Relaxed surfaces of LiGaZn2Sr2N4 (Cm)

Miller indices refer to the conventional cell with roughly a = 6.1 Å, b = 10.2 Å, c = 12.7 Å, beta = 91.3°. A slab's termination, or an adsorbate's site, needn't be the most stable one. Unless it was free, the lattice is the bulk crystal's, which may come from another functional.

A (010) slab (6 Ga, 6 Li, 24 N, 12 Sr and 12 Zn atoms), relaxed in r2SCAN with the first 20 atoms held:
60
Lattice="6.1938 0 0 -0.1897 12.5355 0 0 0 24.2184" pbc="T T F"
Zn 0.793 2.25 11.237
Zn 5.238 4.003 11.22
N 1.169 4.369 11.233
Ga 0.751 8.631 11.226
N 1.053 10.585 11.168
N 4.916 1.913 11.278
Sr 3.084 6.241 11.309
N 4.978 8.16 11.41
Li 5.146 10.264 11.368
Sr 2.865 12.484 11.361
N 1.881 8.16 12.808
N 1.819 1.913 12.941
Sr -0.013 6.241 12.91
Li 2.049 10.264 12.851
Sr 5.961 12.484 12.858
Zn 3.89 2.25 12.981
Zn 2.141 4.003 12.998
N 4.265 4.369 12.985
Ga 3.848 8.631 12.993
N 4.15 10.585 13.05
Sr 3.083 0.001 7.633
Li 5.343 10.419 7.614
Sr 3.193 6.35 7.661
N 4.814 2.079 7.897
N 1.207 4.141 7.948
Zn 0.627 2.15 8.04
N 4.842 8.343 7.956
N 1.197 10.403 8.01
Zn 5.405 4.03 8.057
Ga 0.451 8.63 8.239
Sr 2.99 3.148 9.431
N 4.64 11.552 9.393
N 1.442 0.876 9.455
Zn 5.21 0.979 9.538
N 4.629 5.202 9.504
Zn 0.729 5.373 9.518
N 1.358 7.452 9.541
Sr 3.219 9.44 9.46
Ga 0.462 11.435 9.499
Li 5.292 7.183 9.647
Li 2.195 7.183 14.572
Zn 2.113 0.979 14.681
N 1.532 5.202 14.715
Zn 3.826 5.373 14.701
N 4.455 7.452 14.678
Ga 3.558 11.435 14.719
N 4.539 0.876 14.763
Sr 6.087 3.148 14.787
Sr 0.122 9.44 14.759
N 1.543 11.552 14.825
Ga 3.548 8.63 15.979
Zn 3.724 2.15 16.178
Zn 2.308 4.03 16.161
N 4.294 10.403 16.208
N 1.718 2.079 16.321
N 4.304 4.141 16.271
N 1.746 8.343 16.263
Sr 6.18 0.001 16.586
Sr 0.096 6.35 16.558
Li 2.246 10.419 16.604

A (010) slab (6 Ga, 6 Li, 24 N, 12 Sr and 12 Zn atoms), relaxed in r2SCAN with the first 30 atoms held:
60
Lattice="6.1938 0 0 -0.1897 12.5355 0 0 0 24.2184" pbc="T T F"
Sr 3.083 0.001 6.383
Sr 3.193 6.35 6.411
Li 5.343 10.419 6.364
N 4.814 2.079 6.647
N 1.207 4.141 6.698
N 4.842 8.343 6.706
Zn 0.627 2.15 6.79
Zn 5.405 4.03 6.807
N 1.197 10.403 6.76
Ga 0.451 8.63 6.989
N 4.64 11.552 8.143
N 1.442 0.876 8.205
Sr 2.99 3.148 8.181
Sr 3.219 9.44 8.21
Ga 0.462 11.435 8.249
Zn 5.21 0.979 8.288
N 4.629 5.202 8.254
Zn 0.729 5.373 8.268
N 1.358 7.452 8.291
Li 5.292 7.183 8.397
N 1.053 10.585 9.918
N 4.916 1.913 10.028
Zn 0.793 2.25 9.987
Zn 5.238 4.003 9.97
N 1.169 4.369 9.983
Ga 0.751 8.631 9.976
Sr 3.084 6.241 10.059
Li 5.146 10.264 10.118
Sr 2.865 12.484 10.111
N 4.978 8.16 10.16
N 1.909 8.126 11.499
N 1.859 1.872 11.645
Zn 3.839 2.352 11.631
Li 2.031 10.243 11.615
N 4.204 4.396 11.691
Sr -0.049 6.256 11.664
Ga 3.847 8.654 11.683
Sr 5.93 12.485 11.683
Zn 2.062 4.046 11.78
N 4.08 10.614 11.786
Li 2.187 7.17 13.281
Zn 2.138 0.976 13.412
Zn 3.827 5.364 13.448
N 4.446 7.431 13.409
N 1.487 5.186 13.455
Sr 0.097 9.429 13.525
Ga 3.537 11.418 13.505
N 4.532 0.828 13.601
Sr 6.04 3.109 13.55
N 1.521 11.544 13.61
Ga 3.533 8.589 14.708
Zn 2.288 4.007 14.88
Zn 3.701 2.117 14.962
N 4.277 4.127 15.01
N 1.728 8.309 14.99
N 4.279 10.351 14.964
N 1.69 2.069 15.059
Sr 0.095 6.334 15.303
Li 2.235 10.365 15.368
Sr -0.176 12.524 15.369

A (010) slab with H added as an adsorbate (6 Ga, 1 H, 6 Li, 24 N, 12 Sr and 12 Zn atoms, net moment 1 μB), relaxed in r2SCAN with the first 30 atoms held:
61
Lattice="6.1938 0 0 -0.1897 12.5355 0 0 0 24.2184" pbc="T T F"
Sr 3.083 0.001 6.383
Sr 3.193 6.35 6.411
Li 5.343 10.419 6.364
N 4.814 2.079 6.647
N 1.207 4.141 6.698
N 4.842 8.343 6.706
Zn 0.627 2.15 6.79
Zn 5.405 4.03 6.807
N 1.197 10.403 6.76
Ga 0.451 8.63 6.989
N 4.64 11.552 8.143
N 1.442 0.876 8.205
Sr 2.99 3.148 8.181
Sr 3.219 9.44 8.21
Ga 0.462 11.435 8.249
Zn 5.21 0.979 8.288
N 4.629 5.202 8.254
Zn 0.729 5.373 8.268
N 1.358 7.452 8.291
Li 5.292 7.183 8.397
N 1.053 10.585 9.918
N 4.916 1.913 10.028
Zn 0.793 2.25 9.987
Zn 5.238 4.003 9.97
N 1.169 4.369 9.983
Ga 0.751 8.631 9.976
Sr 3.084 6.241 10.059
Li 5.146 10.264 10.118
Sr 2.865 12.484 10.111
N 4.978 8.16 10.16
N 1.907 8.13 11.488
N 1.867 1.874 11.627
Zn 3.818 2.432 11.574
Li 2.032 10.258 11.603
Sr -0.05 6.243 11.677
Ga 3.858 8.67 11.669
Sr 5.915 12.52 11.741
Zn 1.931 3.993 11.84
N 4.252 4.4 11.773
N 4.084 10.623 11.771
Li 2.187 7.265 13.229
N 4.435 7.498 13.326
Zn 2.206 0.999 13.37
Zn 3.747 5.525 13.403
N 1.54 5.105 13.511
Sr 0.118 9.442 13.493
Ga 3.529 11.39 13.494
N 1.527 11.542 13.579
N 4.447 0.765 13.701
Sr 5.798 3.077 13.869
Ga 3.574 8.596 14.685
Zn 2.481 3.72 14.762
N 1.768 8.315 14.973
N 4.313 10.331 14.96
N 1.619 2.005 15.066
N 4.296 4.596 15.122
Sr 0.303 6.352 15.313
Li 2.279 10.367 15.412
Sr 5.953 12.409 15.427
Zn 3.347 1.259 15.589
H 3.994 5.12 15.95

A (010) slab (6 Ga, 6 Li, 24 N, 12 Sr and 12 Zn atoms), relaxed in r2SCAN with the first 30 atoms held:
60
Lattice="6.1938 0 0 -0.1897 12.5355 0 0 0 24.2184" pbc="T T F"
Sr 3.083 0.001 6.383
Sr 3.193 6.35 6.411
Li 5.343 10.419 6.364
N 4.814 2.079 6.647
N 1.207 4.141 6.698
N 4.842 8.343 6.706
Zn 0.627 2.15 6.79
Zn 5.405 4.03 6.807
N 1.197 10.403 6.76
Ga 0.451 8.63 6.989
N 4.64 11.552 8.143
N 1.442 0.876 8.205
Sr 2.99 3.148 8.181
Sr 3.219 9.44 8.21
Ga 0.462 11.435 8.249
Zn 5.21 0.979 8.288
N 4.629 5.202 8.254
Zn 0.729 5.373 8.268
N 1.358 7.452 8.291
Li 5.292 7.183 8.397
N 1.053 10.585 9.918
N 4.916 1.913 10.028
Zn 0.793 2.25 9.987
Zn 5.238 4.003 9.97
N 1.169 4.369 9.983
Ga 0.751 8.631 9.976
Sr 3.084 6.241 10.059
Li 5.146 10.264 10.118
Sr 2.865 12.484 10.111
N 4.978 8.16 10.16
Zn 3.782 2.485 11.521
N 1.9 8.133 11.499
N 1.875 1.851 11.63
Li 2.037 10.255 11.622
N 4.219 4.426 11.699
Sr -0.059 6.252 11.697
Ga 3.851 8.654 11.685
Sr 5.854 12.486 11.687
Zn 1.967 4.066 11.847
N 4.081 10.626 11.795
Zn 2.006 0.929 13.324
Li 2.179 7.177 13.271
N 4.429 7.492 13.312
N 1.55 5.103 13.516
Zn 3.824 5.47 13.453
Sr 0.129 9.375 13.518
Ga 3.578 11.348 13.557
N 1.568 11.515 13.634
N 4.695 0.668 13.806
Sr 5.956 3.122 13.805
Ga 3.57 8.526 14.708
Zn 2.636 3.835 14.919
N 1.758 8.299 14.991
N 4.32 10.276 15.012
Zn 3.531 1.458 15.076
N 1.74 1.994 15.109
N 4.431 4.537 15.096
Sr 0.204 6.232 15.392
Li 2.294 10.263 15.423
Sr -0.092 12.309 15.467
